Relaxed structures: HfCo2Al5

Films of HfCo2Al5 with (100) faces were cut to different thicknesses. Each has the bulk's composition, and bare surfaces. Indices refer to the conventional cell of the ordered crystal (I4/mmm). The in-plane lattice was held at the bulk's, and all atoms relaxed.

The (100) surface of HfCo2Al5 (I4/mmm), 3.9 Å film, relaxed in r2SCAN:
16
Lattice="14.5725 0 0 0 3.9364 0 0 0 14.9688" pbc="T T F"
Al 2.256 0 6.432
Al 12.316 0 6.432
Al 5.123 0 6.548
Al 9.45 0 6.548
Al 0 1.968 6.502
Co 3.811 1.968 6.545
Co 10.762 1.968 6.545
Hf 7.286 1.968 6.592
Hf 0 0 8.377
Co 3.476 0 8.424
Co 11.097 0 8.424
Al 2.163 1.968 8.42
Al 12.409 1.968 8.42
Al 7.286 0 8.467
Al 5.03 1.968 8.537
Al 9.543 1.968 8.537

The (100) surface of HfCo2Al5 (I4/mmm), 3.9 Å film, relaxed in PBEsol:
16
Lattice="14.5115 0 0 0 3.9375 0 0 0 14.9688" pbc="T T F"
Al 2.259 0 6.399
Al 12.252 0 6.399
Al 5.111 0 6.518
Al 9.401 0 6.518
Al 0 1.969 6.463
Co 3.802 1.969 6.567
Hf 7.256 1.969 6.633
Co 10.709 1.969 6.567
Hf 0 0 8.336
Co 3.453 0 8.402
Co 11.058 0 8.402
Al 7.256 0 8.506
Al 2.145 1.969 8.451
Al 12.367 1.969 8.451
Al 4.996 1.969 8.57
Al 9.515 1.969 8.57

The (100) surface of HfCo2Al5 (I4/mmm), 5.9 Å film, relaxed in r2SCAN:
24
Lattice="14.5725 0 0 0 3.9364 0 0 0 16.9375" pbc="T T F"
Al 2.238 0 6.447
Al 12.335 0 6.447
Al 5.104 0 6.461
Al 9.469 0 6.461
Al 0 1.968 6.516
Hf 7.286 1.968 6.536
Co 3.753 1.968 6.567
Co 10.82 1.968 6.567
Hf 0 0 8.469
Co 3.524 0 8.469
Al 7.286 0 8.469
Co 11.049 0 8.469
Al 2.182 1.968 8.469
Al 5.1 1.968 8.469
Al 9.473 1.968 8.469
Al 12.39 1.968 8.469
Al 0 1.968 10.421
Co 3.753 1.968 10.37
Hf 7.286 1.968 10.401
Co 10.82 1.968 10.37
Al 2.238 0 10.491
Al 5.104 0 10.476
Al 9.469 0 10.476
Al 12.335 0 10.491

The (100) surface of HfCo2Al5 (I4/mmm), 5.9 Å film, relaxed in PBEsol:
24
Lattice="14.5115 0 0 0 3.9375 0 0 0 16.9375" pbc="T T F"
Al 2.237 0 6.436
Al 5.084 0 6.43
Al 9.428 0 6.43
Al 12.275 0 6.436
Al 0 1.969 6.508
Hf 7.256 1.969 6.544
Co 3.741 1.969 6.579
Co 10.771 1.969 6.579
Hf 0 0 8.469
Co 3.513 0 8.469
Al 7.256 0 8.469
Co 10.998 0 8.469
Al 2.171 1.969 8.469
Al 5.09 1.969 8.469
Al 9.421 1.969 8.469
Al 12.341 1.969 8.469
Al 0 1.969 10.43
Co 3.741 1.969 10.358
Hf 7.256 1.969 10.394
Co 10.771 1.969 10.358
Al 2.237 0 10.502
Al 5.084 0 10.507
Al 9.428 0 10.507
Al 12.275 0 10.502

The (100) surface of HfCo2Al5 (I4/mmm), 7.9 Å film, relaxed in r2SCAN:
32
Lattice="14.5725 0 0 0 3.9364 0 0 0 18.9063" pbc="T T F"
Al 2.249 0 6.448
Al 5.097 0 6.439
Al 9.476 0 6.439
Al 12.324 0 6.448
Al 0 1.968 6.498
Hf 7.286 1.968 6.506
Co 3.761 1.968 6.575
Co 10.812 1.968 6.575
Al 7.286 0 8.447
Al 2.184 1.968 8.433
Al 12.389 1.968 8.433
Hf 0 0 8.491
Co 3.528 0 8.499
Co 11.044 0 8.499
Al 5.105 1.968 8.462
Al 9.467 1.968 8.462
Al 2.181 0 10.445
Al 12.391 0 10.445
Co 3.758 1.968 10.407
Hf 7.286 1.968 10.415
Co 10.815 1.968 10.407
Al 5.102 0 10.473
Al 9.47 0 10.473
Al 0 1.968 10.46
Co 3.525 0 12.331
Co 11.047 0 12.331
Hf 0 0 12.4
Al 7.286 0 12.409
Al 2.189 1.968 12.467
Al 5.037 1.968 12.458
Al 9.535 1.968 12.458
Al 12.383 1.968 12.467

The (100) surface of HfCo2Al5 (I4/mmm), 7.9 Å film, relaxed in PBEsol:
32
Lattice="14.5115 0 0 0 3.9375 0 0 0 18.9063" pbc="T T F"
Al 2.253 0 6.434
Al 5.085 0 6.424
Al 9.427 0 6.424
Al 12.259 0 6.434
Al 0 1.969 6.478
Hf 7.256 1.969 6.526
Co 3.756 1.969 6.588
Co 10.756 1.969 6.588
Al 2.174 1.969 8.434
Al 12.337 1.969 8.434
Hf 0 0 8.471
Co 3.516 0 8.499
Al 7.256 0 8.463
Co 10.995 0 8.499
Al 5.094 1.969 8.473
Al 9.417 1.969 8.473
Al 2.161 0 10.434
Al 12.35 0 10.434
Al 0 1.969 10.444
Co 3.74 1.969 10.407
Hf 7.256 1.969 10.436
Co 10.772 1.969 10.407
Al 5.082 0 10.472
Al 9.43 0 10.472
Co 3.5 0 12.319
Co 11.011 0 12.319
Hf 0 0 12.38
Al 7.256 0 12.429
Al 2.171 1.969 12.483
Al 5.003 1.969 12.472
Al 9.509 1.969 12.472
Al 12.341 1.969 12.483

The (100) surface of HfCo2Al5 (I4/mmm), 9.8 Å film, relaxed in r2SCAN:
40
Lattice="14.5725 0 0 0 3.9364 0 0 0 20.8751" pbc="T T F"
Al 2.246 0 6.436
Al 12.327 0 6.436
Al 5.094 0 6.452
Al 9.478 0 6.452
Al 0 1.968 6.46
Hf 7.286 1.968 6.52
Co 3.756 1.968 6.577
Co 10.817 1.968 6.577
Al 7.286 0 8.449
Al 2.175 1.968 8.438
Al 12.397 1.968 8.438
Hf 0 0 8.451
Co 3.518 0 8.503
Co 11.055 0 8.503
Al 5.098 1.968 8.461
Al 9.475 1.968 8.461
Al 2.162 0 10.438
Al 5.093 0 10.438
Al 9.48 0 10.438
Al 12.411 0 10.438
Al 0 1.968 10.438
Co 3.765 1.968 10.438
Hf 7.286 1.968 10.438
Co 10.807 1.968 10.438
Hf 0 0 12.424
Co 3.518 0 12.372
Al 7.286 0 12.426
Co 11.055 0 12.372
Al 2.175 1.968 12.437
Al 5.098 1.968 12.414
Al 9.475 1.968 12.414
Al 12.397 1.968 12.437
Co 3.756 1.968 14.298
Co 10.817 1.968 14.298
Al 2.246 0 14.439
Al 5.094 0 14.423
Al 9.478 0 14.423
Al 12.327 0 14.439
Al 0 1.968 14.416
Hf 7.286 1.968 14.355

The (100) surface of HfCo2Al5 (I4/mmm), 9.8 Å film, relaxed in PBEsol:
40
Lattice="14.5115 0 0 0 3.9375 0 0 0 20.8751" pbc="T T F"
Al 2.243 0 6.422
Al 5.076 0 6.432
Al 9.436 0 6.432
Al 12.268 0 6.422
Al 0 1.969 6.447
Hf 7.256 1.969 6.529
Co 3.739 1.969 6.587
Co 10.772 1.969 6.587
Hf 0 0 8.446
Al 2.162 1.969 8.447
Al 12.35 1.969 8.447
Co 3.498 0 8.503
Al 7.256 0 8.451
Co 11.013 0 8.503
Al 5.081 1.969 8.463
Al 9.43 1.969 8.463
Al 2.147 0 10.438
Al 5.074 0 10.438
Al 9.437 0 10.438
Al 12.364 0 10.438
Al 0 1.969 10.438
Co 3.753 1.969 10.438
Hf 7.256 1.969 10.438
Co 10.759 1.969 10.438
Hf 0 0 12.429
Co 3.498 0 12.372
Al 7.256 0 12.424
Co 11.013 0 12.372
Al 2.162 1.969 12.429
Al 5.081 1.969 12.412
Al 9.43 1.969 12.412
Al 12.35 1.969 12.429
Co 3.739 1.969 14.289
Hf 7.256 1.969 14.346
Co 10.772 1.969 14.289
Al 5.076 0 14.443
Al 9.436 0 14.443
Al 0 1.969 14.428
Al 2.243 0 14.453
Al 12.268 0 14.453
